Relaxed point defects in In2AlP3 (I-4m2)

Each is one defect in a periodic cell, named by the atoms that it adds and removes. Nearby atoms may have rearranged, and its site needn't be the most stable one. Unless it was free, the lattice is the bulk crystal's, which may come from another functional.

One P vacancy (Al9In18P26, charge +3), relaxed in r2SCAN:
53
Lattice="12.2009 0 0 0 12.2009 0 6.1004 6.1004 8.6538" pbc="T T T"
Al 4.05 0.021 0.006
Al 8.203 0.018 0.015
Al 4.055 4.073 0.004
Al 8.204 4.074 0.011
P 6.132 4.055 1.227
P 6.127 12.149 1.231
P 2.055 4.045 1.265
P 10.215 4.045 1.257
P 1.984 8.121 1.338
P 10.276 8.123 1.314
P 2.051 12.183 1.265
P 10.216 12.19 1.257
In 2.043 2.011 2.785
In 6.11 2.008 2.787
In 10.182 2.014 2.783
In 1.978 6.032 2.805
In 10.2 6.038 2.789
In 1.98 10.197 2.807
In 10.195 10.195 2.79
In 6.079 5.675 3.117
In 6.081 10.549 3.129
P 8.184 6.141 4.326
P 12.19 6.092 4.35
P 8.192 10.15 4.342
P 12.188 10.154 4.349
P 4.075 14.228 4.303
P 8.155 14.236 4.294
P 12.218 14.221 4.284
P 3.993 6.134 4.356
P 3.99 10.134 4.361
In 8.129 12.216 5.83
In 12.196 12.22 5.79
In 16.269 12.21 5.843
In 12.192 16.214 5.789
In 8.123 16.266 5.809
In 16.263 16.251 5.83
In 8.099 8.133 5.897
In 12.174 8.116 5.855
In 16.253 8.125 5.921
P 10.153 8.149 7.39
P 14.197 8.145 7.403
P 6.086 8.161 7.399
P 6.104 12.226 7.368
P 10.193 12.213 7.371
P 14.198 12.209 7.383
P 6.102 16.298 7.355
P 10.18 16.297 7.356
P 14.198 16.291 7.378
Al 9.685 14.255 8.343
Al 14.754 14.25 8.333
Al 6.134 6.117 8.64
Al 6.136 10.196 8.646
Al 6.135 14.265 8.622

One P vacancy (Al9In18P26, charge -3), relaxed in r2SCAN:
53
Lattice="12.2009 0 0 0 12.2009 0 6.1004 6.1004 8.6538" pbc="T T T"
Al 0.063 0.003 0
Al 4.067 4.082 0.003
Al 12.197 4.122 0.001
P 2.043 4.101 1.22
P 10.194 12.14 1.203
P 10.204 3.934 1.332
P 6.118 4.028 1.284
P 6.13 8.114 1.279
P 10.214 8.077 1.298
P 2.047 8.189 1.311
P 6.112 12.197 1.273
P 2.055 12.336 1.313
In 10.226 6.006 2.815
In 6.095 6.069 2.821
In 14.168 6.1 2.795
In 10.21 10.15 2.798
In 6.083 10.159 2.814
In 14.148 10.277 2.804
In 6.112 14.203 2.879
In 13.717 2.241 3.008
In 10.706 13.928 2.998
P 3.952 14.238 4.248
P 8.301 14.208 4.236
P 4.043 6.077 4.324
P 8.16 6.063 4.326
P 4.029 10.194 4.321
P 8.144 10.18 4.323
P 12.204 5.986 4.399
P 12.173 10.336 4.411
In 12.407 15.751 5.639
In 11.895 12.739 5.651
In 8.123 8.119 5.832
In 12.168 8.146 5.767
In 16.235 8.13 5.826
In 8.114 12.246 5.848
In 16.172 12.26 5.832
In 8.242 16.182 5.843
In 16.266 16.203 5.852
P 6.042 12.249 7.35
P 14.101 12.238 7.316
P 6.154 16.283 7.336
P 10.3 16.291 7.333
P 10.161 8.147 7.372
P 6.079 8.164 7.367
P 14.194 8.153 7.362
P 10.104 12.229 7.444
P 14.267 16.278 7.427
Al 14.248 6.102 8.644
Al 14.288 14.232 8.647
Al 10.169 14.299 8.647
Al 10.148 18.284 8.65
Al 14.255 10.189 8.65
Al 6.135 14.27 8.651

One P vacancy (Al9In18P26, charge +1), loosely relaxed in r2SCAN:
53
Lattice="12.2009 0 0 0 12.2009 0 6.1004 6.1004 8.6538" pbc="T T T"
Al 4.077 0.016 0
Al 8.138 0.04 0.016
Al 4.089 8.136 0.016
Al 8.168 8.14 0.019
P 2.031 4.079 1.261
P 6.11 4.05 1.279
P 10.199 4.061 1.285
P 2.049 8.117 1.271
P 6.13 8.109 1.27
P 10.202 8.12 1.28
P 2.022 12.169 1.263
P 6.108 12.172 1.273
P 10.204 12.195 1.289
In 2.039 2.016 2.754
In 6.103 2.005 2.792
In 2.044 6.096 2.81
In 6.099 6.084 2.81
In 10.135 6.093 2.808
In 2.025 10.139 2.808
In 6.1 10.135 2.807
In 10.154 10.15 2.806
In 10.297 2.021 2.868
P 4.071 6.107 4.323
P 8.125 6.1 4.335
P 12.197 6.079 4.305
P 4.067 10.161 4.311
P 8.131 10.166 4.323
P 12.197 10.202 4.319
P 4.034 14.231 4.333
P 8.183 14.231 4.318
In 8.099 8.134 5.838
In 16.25 8.134 5.836
In 8.116 12.193 5.835
In 16.26 12.174 5.834
In 12.19 12.29 5.789
In 8.103 16.256 5.833
In 16.266 16.276 5.83
In 12.169 8.137 5.858
In 12.184 16.331 5.922
P 10.135 8.143 7.375
P 14.215 8.144 7.366
P 6.075 8.165 7.376
P 6.087 12.237 7.362
P 10.158 12.237 7.358
P 14.23 12.233 7.363
P 6.083 16.283 7.373
P 10.126 16.261 7.389
P 14.254 16.271 7.388
Al 6.102 6.121 8.63
Al 6.104 10.204 8.626
Al 10.202 10.17 8.636
Al 6.119 14.253 8.649
Al 14.222 10.153 8.652

One P vacancy (Al9In18P26, charge -1), relaxed in r2SCAN:
53
Lattice="12.2009 0 0 0 12.2009 0 6.1004 6.1004 8.6538" pbc="T T T"
Al 4.084 4.083 0
Al 4.03 8.165 0.083
Al 8.216 8.164 0.079
P 2.029 4.059 1.223
P 10.222 4.077 1.227
P 2.042 12.171 1.201
P 10.218 12.173 1.21
P 6.119 4.043 1.286
P 6.127 8.117 1.298
P 6.125 12.194 1.282
P 1.998 8.123 1.36
P 10.249 8.127 1.362
In 10.676 2.008 2.717
In 13.73 1.988 2.712
In 6.098 2.012 2.849
In 14.16 6.03 2.839
In 6.092 6.077 2.83
In 6.095 10.158 2.823
In 10.228 10.213 2.846
In 14.155 10.213 2.837
In 10.219 6.043 2.853
P 3.847 14.231 4.196
P 8.38 14.232 4.187
P 4.04 6.075 4.323
P 8.15 6.076 4.33
P 4.042 10.184 4.317
P 8.154 10.189 4.324
P 12.196 5.882 4.451
P 12.197 10.415 4.46
In 8.123 8.13 5.823
In 12.179 8.133 5.798
In 16.244 8.127 5.817
In 8.178 12.263 5.801
In 16.209 12.254 5.793
In 8.177 16.189 5.81
In 16.196 16.195 5.808
In 12.174 12.709 5.931
In 12.154 15.764 5.934
P 6.083 8.163 7.349
P 6.092 12.283 7.285
P 6.088 16.234 7.287
P 10.159 8.16 7.365
P 14.21 8.155 7.361
P 10.138 12.252 7.437
P 14.243 12.256 7.42
P 10.135 16.277 7.446
P 14.224 16.264 7.425
Al 6.13 6.065 8.564
Al 14.25 6.119 8.647
Al 6.13 10.251 8.569
Al 6.121 14.256 8.65
Al 10.19 6.124 8.65
Al 14.241 10.175 8.651

One P vacancy (Al9In18P26, charge -2, atomic moments summing to 0.5 μB), relaxed in r2SCAN:
53
Lattice="12.2009 0 0 0 12.2009 0 6.1004 6.1004 8.6538" pbc="T T T"
Al 4.072 4.076 0.007
Al 8.201 8.148 0.039
Al 4.051 8.182 0.04
P 2.031 4.077 1.223
P 10.201 12.157 1.199
P 6.116 4.029 1.29
P 10.207 4.011 1.271
P 6.129 8.114 1.293
P 10.232 8.107 1.328
P 2.025 8.16 1.337
P 6.118 12.195 1.28
P 2.048 12.262 1.258
In 10.22 6.03 2.83
In 6.092 6.069 2.827
In 14.162 6.064 2.815
In 6.089 10.158 2.82
In 10.217 10.189 2.819
In 14.152 10.25 2.818
In 10.679 14.1 2.826
In 13.716 2.107 2.866
In 6.111 14.203 2.876
P 3.902 14.232 4.226
P 8.35 14.217 4.218
P 4.038 6.073 4.324
P 8.155 6.068 4.328
P 4.034 10.19 4.319
P 8.151 10.186 4.323
P 12.197 5.936 4.421
P 12.183 10.385 4.43
In 8.123 8.124 5.826
In 12.168 8.145 5.771
In 16.235 8.127 5.819
In 8.154 12.252 5.829
In 16.197 12.255 5.816
In 12.065 12.714 5.822
In 12.273 15.75 5.781
In 8.215 16.187 5.83
In 16.23 16.196 5.831
P 6.071 12.267 7.319
P 6.125 16.26 7.31
P 6.079 8.163 7.354
P 10.16 8.153 7.365
P 14.195 8.15 7.355
P 10.122 12.236 7.449
P 14.178 12.242 7.376
P 10.227 16.283 7.389
P 14.243 16.266 7.424
Al 6.147 6.086 8.608
Al 14.242 6.107 8.64
Al 6.113 10.235 8.608
Al 10.171 6.105 8.65
Al 14.241 10.175 8.65
Al 6.131 14.266 8.65

One P vacancy (Al9In18P26, charge -4, atomic moments summing to 0.5 μB), relaxed in r2SCAN:
53
Lattice="12.2009 0 0 0 12.2009 0 6.1004 6.1004 8.6538" pbc="T T T"
Al 0.017 4.119 0.001
Al 0.052 12.213 0.027
P 2.043 4.038 1.244
P 10.188 12.204 1.241
P 6.109 4.018 1.277
P 10.201 3.967 1.274
P 6.125 8.118 1.284
P 10.216 8.115 1.288
P 2.066 8.172 1.3
P 6.107 12.201 1.275
P 2.059 12.318 1.317
In 10.229 6.023 2.78
In 1.964 6.071 2.776
In 6.089 6.061 2.814
In 6.081 10.166 2.819
In 10.222 10.187 2.795
In 14.151 10.259 2.801
In 6.086 14.204 2.899
In 10.686 14.066 3.053
In 13.682 14.347 3.1
P 8.262 14.216 4.239
P 4.036 6.071 4.324
P 8.163 6.064 4.311
P 4.03 10.197 4.336
P 8.151 10.186 4.323
P 3.958 14.231 4.278
P 12.196 5.993 4.37
P 12.181 10.297 4.407
In 12.312 15.718 5.548
In 12.031 12.722 5.594
In 12.169 8.121 5.747
In 8.132 8.115 5.827
In 16.228 8.124 5.833
In 8.224 16.185 5.845
In 8.153 12.257 5.851
In 16.189 12.263 5.866
In 16.237 16.2 5.871
P 6.137 16.301 7.348
P 10.282 16.295 7.33
P 10.166 8.141 7.372
P 14.185 8.144 7.369
P 6.084 8.161 7.364
P 10.169 12.223 7.406
P 14.133 12.236 7.373
P 6.081 12.251 7.358
P 14.204 16.278 7.403
Al 10.178 14.288 8.62
Al 14.284 14.252 8.646
Al 10.153 10.191 8.65
Al 14.262 10.195 8.65
Al 6.145 14.279 8.65
Al 10.14 18.275 8.651
Al 14.257 18.288 8.65

One Al vacancy (Al8In18P27, charge -3), relaxed in r2SCAN:
53
Lattice="12.2009 0 0 0 12.2009 0 6.1004 6.1004 8.6538" pbc="T T T"
Al 4.078 8.153 0.002
Al 8.151 8.152 0
Al 4.095 12.205 0.085
Al 8.214 12.205 0.058
P 10.311 12.141 1.096
P 2.056 12.157 1.17
P 2.041 4.05 1.255
P 6.12 4.064 1.292
P 10.184 4.058 1.267
P 2.046 8.102 1.274
P 6.118 8.111 1.294
P 10.178 8.094 1.282
P 6.165 12.189 1.278
In 2.061 1.913 2.705
In 2.071 10.225 2.733
In 10.132 10.237 2.713
In 10.139 14.086 2.678
In 6.114 2.003 2.843
In 2.037 6.064 2.82
In 10.1 6.064 2.838
In 6.112 10.169 2.836
In 6.08 6.085 2.875
P 12.203 14.208 4.24
P 12.182 6.082 4.326
P 12.204 10.146 4.26
P 4.057 10.159 4.325
P 8.165 10.152 4.33
P 4.052 14.267 4.321
P 8.177 14.278 4.326
P 4.045 6.105 4.392
P 8.106 6.103 4.412
In 12.163 8.138 5.832
In 8.103 12.214 5.808
In 12.185 12.181 5.777
In 16.269 12.213 5.815
In 12.164 16.201 5.813
In 8.012 8.161 5.947
In 16.323 8.173 5.918
In 16.336 16.233 5.939
In 7.986 16.239 5.973
P 10.15 8.142 7.396
P 14.201 8.148 7.378
P 10.164 12.22 7.359
P 14.211 12.22 7.357
P 6.088 12.266 7.373
P 10.158 16.285 7.385
P 14.193 16.278 7.37
P 6.053 8.158 7.481
P 6.04 16.413 7.556
Al 6.104 10.196 8.567
Al 14.253 10.18 8.649
Al 6.104 14.315 8.593
Al 10.181 10.181 8.653

One Al vacancy (Al8In18P27, charge -2, atomic moments summing to 0.5 μB), relaxed in r2SCAN:
53
Lattice="12.2009 0 0 0 12.2009 0 6.1004 6.1004 8.6538" pbc="T T T"
Al 4.085 8.152 -0.001
Al 8.152 8.153 -0.001
Al 4.126 12.207 0.026
Al 8.202 12.201 0.062
P 10.304 12.165 1.095
P 2.133 12.184 1.248
P 2.051 4.064 1.269
P 6.119 4.055 1.291
P 10.179 4.058 1.276
P 2.044 8.09 1.261
P 6.118 8.105 1.289
P 10.18 8.096 1.277
P 6.151 12.184 1.286
In 10.13 10.237 2.696
In 10.125 14.094 2.691
In 2.042 1.98 2.767
In 6.108 2.003 2.843
In 2.035 6.074 2.832
In 10.113 6.072 2.834
In 2.016 10.164 2.75
In 6.102 10.154 2.825
In 6.087 6.08 2.859
P 12.183 6.084 4.326
P 4.048 10.15 4.325
P 8.158 10.16 4.314
P 12.176 10.158 4.269
P 12.179 14.214 4.259
P 4.059 14.259 4.338
P 8.165 14.266 4.327
P 4.056 6.077 4.382
P 8.114 6.08 4.393
In 12.174 8.137 5.82
In 8.103 12.209 5.809
In 12.18 12.188 5.792
In 16.253 12.203 5.826
In 12.172 16.213 5.818
In 8.08 8.143 5.884
In 16.263 8.118 5.901
In 7.993 16.226 5.961
In 16.336 16.231 5.956
P 14.19 8.146 7.391
P 6.083 8.234 7.403
P 10.163 8.151 7.383
P 10.155 12.22 7.36
P 14.205 12.22 7.363
P 6.082 12.251 7.365
P 10.157 16.28 7.376
P 14.195 16.281 7.375
P 6.063 16.405 7.557
Al 6.106 10.227 8.626
Al 6.1 14.304 8.59
Al 10.186 10.187 8.652
Al 14.251 10.186 8.652

One In vacancy (Al9In17P27, charge -3), relaxed in r2SCAN:
53
Lattice="12.2009 0 0 0 12.2009 0 6.1004 6.1004 8.6538" pbc="T T T"
Al 0.018 0.02 0.009
Al 0.032 8.14 0.012
P 2.081 4.053 1.247
P 6.122 4.026 1.267
P 10.203 4.048 1.264
P 6.124 8.112 1.263
P 2.075 8.152 1.27
P 10.204 8.164 1.291
P 2.055 12.182 1.273
P 6.109 12.166 1.26
P 10.175 12.181 1.266
In 6.073 1.999 2.825
In 10.273 2.027 2.842
In 14.101 2.038 2.836
In 1.997 6.095 2.779
In 6.092 6.071 2.791
In 10.208 6.098 2.79
In 6.061 10.127 2.824
In 10.294 10.17 2.897
In 14.061 10.153 2.891
P 4.052 6.097 4.325
P 8.15 6.099 4.313
P 4.014 10.191 4.327
P 8.138 10.189 4.303
P 4.017 14.199 4.316
P 8.153 14.197 4.299
P 12.21 6.123 4.361
P 12.19 13.998 4.419
P 12.179 10.491 4.536
In 12.186 16.131 5.729
In 8.141 8.154 5.831
In 16.225 8.151 5.845
In 12.182 8.287 5.757
In 8.138 16.229 5.822
In 16.226 16.231 5.836
In 8.24 12.187 5.916
In 16.125 12.191 5.937
P 10.367 12.204 7.235
P 6.096 12.237 7.347
P 14.057 12.211 7.341
P 6.09 8.166 7.373
P 10.173 8.16 7.378
P 14.193 8.172 7.388
P 6.088 16.287 7.365
P 10.178 16.251 7.355
P 14.189 16.25 7.372
Al 10.17 6.095 8.622
Al 14.248 6.102 8.625
Al 6.136 10.222 8.649
Al 10.2 10.276 8.578
Al 14.268 10.269 8.623
Al 10.192 14.138 8.58
Al 14.275 14.156 8.624

One In vacancy (Al9In17P27, charge -2, atomic moments summing to 0.5 μB), relaxed in r2SCAN:
53
Lattice="12.2009 0 0 0 12.2009 0 6.1004 6.1004 8.6538" pbc="T T T"
Al 0.021 0.019 0.004
Al 0.024 8.14 0.005
Al 8.143 8.154 0.02
P 2.059 4.063 1.238
P 6.089 4.023 1.289
P 10.173 4.058 1.258
P 2.061 8.146 1.266
P 6.105 8.117 1.287
P 10.195 8.15 1.292
P 2.06 12.176 1.263
P 6.11 12.167 1.261
P 10.178 12.174 1.264
In 10.247 2.002 2.836
In 14.134 2.034 2.798
In 1.988 6.096 2.779
In 6.089 6.071 2.811
In 10.186 6.094 2.806
In 6.072 10.141 2.832
In 6.092 14.187 2.83
In 10.287 10.166 2.897
In 14.055 10.15 2.872
P 4.04 6.094 4.321
P 8.14 6.095 4.329
P 4.009 10.167 4.305
P 8.145 10.185 4.309
P 4.025 14.217 4.299
P 8.163 14.196 4.314
P 12.199 6.127 4.351
P 12.219 14.056 4.384
P 12.184 10.497 4.521
In 12.16 8.288 5.742
In 12.177 16.162 5.748
In 16.228 8.14 5.84
In 8.138 8.151 5.838
In 16.196 12.186 5.848
In 8.139 16.229 5.834
In 16.235 16.239 5.835
In 8.27 12.179 5.91
P 6.106 12.231 7.341
P 10.397 12.203 7.264
P 14.177 8.146 7.359
P 6.083 8.159 7.369
P 10.173 8.16 7.375
P 14.212 12.226 7.431
P 10.179 16.25 7.362
P 6.086 16.284 7.367
P 14.189 16.276 7.361
Al 10.175 6.097 8.618
Al 14.244 6.106 8.635
Al 6.117 10.208 8.637
Al 14.205 10.171 8.647
Al 10.183 10.264 8.584
Al 10.185 14.147 8.593

One interstitial P atom (Al9In18P28, charge +1), loosely relaxed in r2SCAN:
55
Lattice="12.2009 0 0 0 12.2009 0 6.1004 6.1004 8.6538" pbc="T T T"
Al 12.181 0.027 0.017
Al 4.018 0.089 0.009
Al 8.052 0.17 0.037
Al 8.2 4.047 0.045
Al 0.053 4.07 0.02
Al 4.094 4.128 0.002
Al 8.84 7.588 0.13
P 7.812 9.53 0.53
P 6.056 8.318 1.233
P 10.128 12.163 1.245
P 10.229 4.007 1.303
P 2.081 4.06 1.293
P 6.139 4.112 1.267
P 2.17 8.145 1.315
P 2.002 12.199 1.292
P 6.018 12.287 1.306
P 10.625 7.939 1.509
In 2.006 2.025 2.823
In 6.047 2.104 2.847
In 2.106 6.089 2.811
In 6.205 6.147 2.775
In 10.082 10.117 2.765
In 14.157 10.176 2.836
In 10.142 14.158 2.817
In 5.954 10.284 2.906
In 10.315 5.913 2.961
P 4.155 6.132 4.315
P 8.196 6.133 4.325
P 8.079 10.163 4.308
P 12.13 10.191 4.34
P 8.11 14.25 4.325
P 12.179 14.226 4.337
P 12.331 6.11 4.396
P 3.966 10.168 4.384
P 4.02 14.246 4.372
In 4.121 12.187 5.845
In 8.137 12.192 5.811
In 8.023 16.286 5.825
In 12.008 16.265 5.787
In 16.244 8.123 5.877
In 8.104 8.158 5.856
In 12.166 8.17 5.864
In 12.153 12.209 5.853
In 16.229 16.283 5.862
P 14.032 16.614 7.236
P 14.258 12.079 7.347
P 6.083 8.15 7.394
P 10.135 8.206 7.383
P 14.207 8.224 7.383
P 6.139 12.199 7.386
P 10.148 12.265 7.387
P 6.041 16.266 7.427
P 10.054 16.369 7.363
Al 10.162 14.337 8.583
Al 6.312 14.21 8.653

One interstitial P atom (Al9In18P28, charge +3), loosely relaxed in r2SCAN:
55
Lattice="12.2009 0 0 0 12.2009 0 6.1004 6.1004 8.6538" pbc="T T T"
Al 0.043 4.088 0.001
P 6.134 4.014 1.215
P 10.189 4.015 1.218
P 6.133 12.243 1.214
P 10.192 12.242 1.213
P 2.065 4.054 1.255
P 2.046 8.131 1.302
P 6.213 8.146 1.333
P 10.124 8.145 1.316
P 2.066 12.203 1.254
In 2.037 2.025 2.788
In 6.069 2.023 2.795
In 10.195 2.023 2.797
In 5.95 5.943 2.776
In 10.304 5.963 2.763
In 2.031 6.066 2.792
In 2.026 10.187 2.79
In 5.92 10.315 2.764
In 10.326 10.3 2.753
P 8.078 8.14 2.946
P 8.152 6.226 4.233
P 8.147 10.038 4.191
P 4.033 6.101 4.345
P 12.231 6.099 4.332
P 12.231 10.19 4.34
P 4.065 14.242 4.305
P 8.139 14.241 4.278
P 12.214 14.242 4.298
P 4.024 10.184 4.351
In 12.197 8.134 5.811
In 16.242 8.132 5.827
In 12.207 12.235 5.82
In 16.234 12.233 5.829
In 12.201 16.247 5.813
In 16.24 16.247 5.823
In 8.116 12.327 5.931
In 8.12 16.178 5.923
In 8.129 8.119 6.047
P 14.216 8.168 7.344
P 14.218 16.314 7.347
P 6.042 8.16 7.391
P 10.213 8.168 7.387
P 6.05 12.224 7.392
P 10.191 12.227 7.375
P 14.218 12.231 7.365
P 6.056 16.302 7.386
P 10.187 16.307 7.372
Al 14.268 14.281 8.544
Al 10.181 6.137 8.646
Al 14.26 6.138 8.602
Al 10.18 10.192 8.65
Al 14.261 10.191 8.607
Al 6.165 14.269 8.647
Al 10.1 14.272 8.617
Al 6.145 6.129 8.651

One interstitial P atom (Al9In18P28, charge -1), loosely relaxed in r2SCAN:
55
Lattice="12.2009 0 0 0 12.2009 0 6.1004 6.1004 8.6538" pbc="T T T"
Al 12.186 8.21 0.025
P 9.854 8.937 0.432
P 10.148 4.003 1.201
P 2.038 4.087 1.242
P 2.134 8.184 1.183
P 2.085 12.24 1.249
P 6.083 4.039 1.253
P 6.036 8.118 1.286
P 6.14 12.199 1.255
P 10.217 12.248 1.269
P 11.085 7.91 2.098
In 2.01 6.167 2.726
In 6.08 2.012 2.815
In 10.172 2.028 2.8
In 2.021 2.055 2.803
In 6.018 6.066 2.79
In 2.028 10.174 2.768
In 6.082 10.168 2.792
In 10.158 10.208 2.818
In 10.062 5.861 2.861
P 4.015 6.116 4.31
P 8.056 6.121 4.306
P 12.205 6.134 4.269
P 4.056 10.21 4.319
P 8.122 10.201 4.307
P 12.233 10.283 4.332
P 4.056 14.265 4.34
P 8.135 14.275 4.313
P 12.199 14.309 4.321
In 12.267 4.182 5.797
In 8.111 8.158 5.814
In 12.179 8.181 5.757
In 16.245 8.156 5.811
In 8.095 12.24 5.838
In 12.176 12.259 5.816
In 8.151 16.314 5.838
In 16.229 12.236 5.869
In 16.293 16.294 5.87
P 14.196 8.134 7.33
P 10.158 8.181 7.328
P 10.213 16.334 7.32
P 14.227 16.318 7.337
P 6.08 8.191 7.352
P 14.164 12.154 7.357
P 6.068 12.276 7.392
P 10.148 12.257 7.35
P 6.167 16.348 7.358
Al 13.989 14.187 8.522
Al 10.208 6.144 8.616
Al 14.28 6.113 8.631
Al 6.143 6.161 8.636
Al 14.197 10.134 8.612
Al 6.108 10.227 8.624
Al 10.161 10.208 8.61
Al 10.203 14.309 8.601

One interstitial P atom (Al9In18P28, charge -3), loosely relaxed in r2SCAN:
55
Lattice="12.2009 0 0 0 12.2009 0 6.1004 6.1004 8.6538" pbc="T T T"
Al 4.066 0.018 0.004
Al 4.05 8.169 0.035
Al 8.132 4.056 0.052
Al 8.186 12.23 0.052
Al 12.261 8.034 0.192
Al 8.09 7.997 0.491
P 10.166 8.947 0.64
P 5.993 3.964 1.176
P 10.219 4.115 1.194
P 2.023 4.027 1.273
P 2.053 12.223 1.32
P 6.096 12.22 1.297
P 10.243 12.399 1.311
P 2.128 8.108 1.362
P 5.938 8.065 1.428
In 11.042 6.492 2.112
In 2.029 10.163 2.848
In 6.054 10.185 2.849
In 10.191 10.28 2.77
In 6.065 2.042 2.868
In 14.186 2.04 2.895
In 10.147 2.223 2.864
In 5.922 5.901 2.856
In 14.189 6.047 2.876
P 8.823 7.259 3.109
P 8.196 5.244 3.642
P 8.141 10.368 4.286
P 3.991 6.016 4.448
P 12.173 5.965 4.384
P 12.192 10.148 4.372
P 4.038 10.205 4.416
P 4.033 14.287 4.422
P 12.168 14.285 4.434
P 8.111 14.36 4.379
In 8.243 8.121 5.492
In 12.224 8.016 5.813
In 8.09 12.325 5.815
In 8.106 4.265 5.922
In 16.266 8.105 5.873
In 12.169 12.2 5.903
In 16.196 12.248 5.961
In 12.281 16.318 6.032
In 16.233 16.255 6.085
P 6.235 8.12 7.209
P 10.108 8.088 7.263
P 14.218 8.146 7.402
P 6.108 12.235 7.372
P 10.098 12.221 7.399
P 10.144 16.283 7.431
P 14.16 12.233 7.528
P 6.171 16.27 7.478
P 14.205 16.209 7.639
Al 6.141 6.157 8.623
Al 6.131 10.146 8.565
Al 10.092 10.109 8.573

One interstitial P atom (Al9In18P28, charge +2, atomic moments summing to 0.5 μB), loosely relaxed in r2SCAN:
55
Lattice="12.2009 0 0 0 12.2009 0 6.1004 6.1004 8.6538" pbc="T T T"
P 6.148 3.995 1.186
P 10.207 4.047 1.245
P 10.25 8.135 1.239
P 2.077 12.201 1.248
P 10.212 12.213 1.238
P 6.148 12.264 1.188
P 2.074 4.059 1.251
P 2.043 8.131 1.286
P 6.182 8.156 1.31
In 10.257 6.072 2.742
In 10.255 10.188 2.739
In 2.047 2.025 2.784
In 6.096 2.024 2.799
In 10.21 2.023 2.784
In 5.921 5.877 2.783
In 2.001 6.077 2.79
In 1.997 10.18 2.787
In 5.91 10.372 2.769
P 7.612 8.117 3.171
P 8.14 10.119 4.227
P 4.011 6.099 4.345
P 12.206 6.091 4.333
P 8.154 6.156 4.257
P 4.008 10.204 4.344
P 12.203 10.196 4.332
P 4.079 14.249 4.303
P 8.162 14.236 4.278
P 12.229 14.24 4.304
In 12.234 8.139 5.798
In 16.282 8.147 5.812
In 12.215 12.228 5.831
In 16.247 12.244 5.846
In 12.216 16.246 5.825
In 16.253 16.249 5.843
In 8.119 12.258 5.872
In 8.134 16.194 5.89
In 8.153 8.13 6.03
P 14.253 8.17 7.338
P 6.067 8.168 7.391
P 10.236 8.163 7.374
P 6.086 12.224 7.365
P 10.183 12.231 7.365
P 14.229 12.246 7.384
P 6.093 16.307 7.364
P 10.192 16.293 7.37
P 14.232 16.3 7.372
Al 6.146 6.124 8.644
Al 10.19 6.133 8.63
Al 14.304 6.138 8.603
Al 6.142 10.205 8.649
Al 10.184 10.195 8.63
Al 14.303 10.197 8.606
Al 6.156 14.268 8.62
Al 10.103 14.263 8.625
Al 14.323 14.277 8.624

One interstitial P atom (Al9In18P28, charge -2, atomic moments summing to 0.4 μB), loosely relaxed in r2SCAN:
55
Lattice="12.2009 0 0 0 12.2009 0 6.1004 6.1004 8.6538" pbc="T T T"
Al 0.021 0.093 0.02
Al 8.172 0.08 0.03
Al 8.161 4.141 0.036
Al 4.085 8.173 0.037
Al 8.102 8.195 0.017
Al 4.108 12.233 0.052
P 10.212 8.383 1.003
P 6.061 4.027 1.161
P 10.228 4.134 1.235
P 2.046 4.077 1.269
P 2.051 8.143 1.29
P 6.078 8.084 1.314
P 2.058 12.23 1.309
P 6.143 12.209 1.316
P 10.201 12.316 1.312
In 10.694 6.359 2.448
In 2.013 2.069 2.843
In 6.134 2.081 2.822
In 6 5.968 2.829
In 14.182 6.106 2.816
In 6.141 10.131 2.826
In 2.027 10.174 2.83
In 10.137 10.209 2.766
In 10.106 2.177 2.86
P 8.532 7.099 3.603
P 8.098 4.979 3.749
P 4.078 10.205 4.336
P 8.157 10.237 4.343
P 12.177 10.155 4.329
P 4.074 14.302 4.338
P 4.02 6.144 4.363
P 12.247 6.057 4.423
P 8.118 14.199 4.398
P 12.178 14.269 4.361
In 8.197 8.126 5.806
In 12.156 12.198 5.845
In 16.256 12.251 5.85
In 12.202 8.113 5.866
In 16.273 8.174 5.865
In 8.113 12.199 5.851
In 12.205 16.268 5.933
In 16.259 16.319 5.893
In 8.134 16.251 5.982
P 6.155 8.182 7.336
P 10.161 8.127 7.403
P 14.24 8.216 7.4
P 10.131 12.24 7.398
P 6.092 12.269 7.378
P 14.204 12.266 7.38
P 14.224 16.321 7.446
P 6.099 16.373 7.418
P 10.168 16.295 7.457
Al 6.128 10.225 8.627
Al 10.15 10.173 8.611
Al 6.167 14.324 8.609

One interstitial P atom (Al9In18P28, charge -4, atomic moments summing to 0.5 μB), loosely relaxed in r2SCAN:
55
Lattice="12.2009 0 0 0 12.2009 0 6.1004 6.1004 8.6538" pbc="T T T"
Al 4.089 0.028 0.033
Al 0.093 8.088 0.11
Al 8.194 12.24 0.082
Al 8.137 4.096 0.206
Al 8.144 7.913 0.564
P 10.204 8.976 0.591
P 5.919 3.954 1.175
P 10.29 4.055 1.226
P 2.02 4.044 1.311
P 2.123 8.143 1.347
P 5.914 8.107 1.346
P 2.055 12.234 1.337
P 6.113 12.204 1.344
P 10.245 12.352 1.359
In 11.064 6.477 2.029
In 5.782 5.96 2.775
In 10.172 10.213 2.792
In 6.084 2.049 2.89
In 10.172 2.173 2.902
In 14.131 6.093 2.883
P 8.792 7.161 2.866
In 6.091 10.147 2.881
In 2.035 10.178 2.869
In 14.2 14.246 2.923
P 8.093 5.179 3.273
P 12.122 6.021 4.401
P 12.196 10.144 4.396
P 4.05 10.207 4.435
P 8.158 10.161 4.352
P 8.127 14.381 4.407
P 3.945 6.076 4.465
P 4.049 14.299 4.453
P 12.195 14.299 4.483
In 8.234 7.767 5.532
In 8.101 12.251 5.73
In 8.14 4.544 5.752
In 12.224 8.038 5.89
In 16.254 8.139 5.949
In 12.183 12.197 5.939
In 16.216 12.248 5.989
In 16.244 16.299 6.091
In 12.296 16.373 6.06
P 6.211 8.134 7.274
P 10.106 8.099 7.324
P 6.153 12.225 7.358
P 10.073 12.225 7.383
P 6.239 16.323 7.385
P 10.112 16.332 7.388
P 14.211 8.189 7.486
P 14.181 12.213 7.565
P 14.23 16.232 7.658
Al 6.125 6.156 8.64
Al 6.155 10.141 8.583
Al 10.054 10.115 8.573
Al 10.116 14.307 8.631
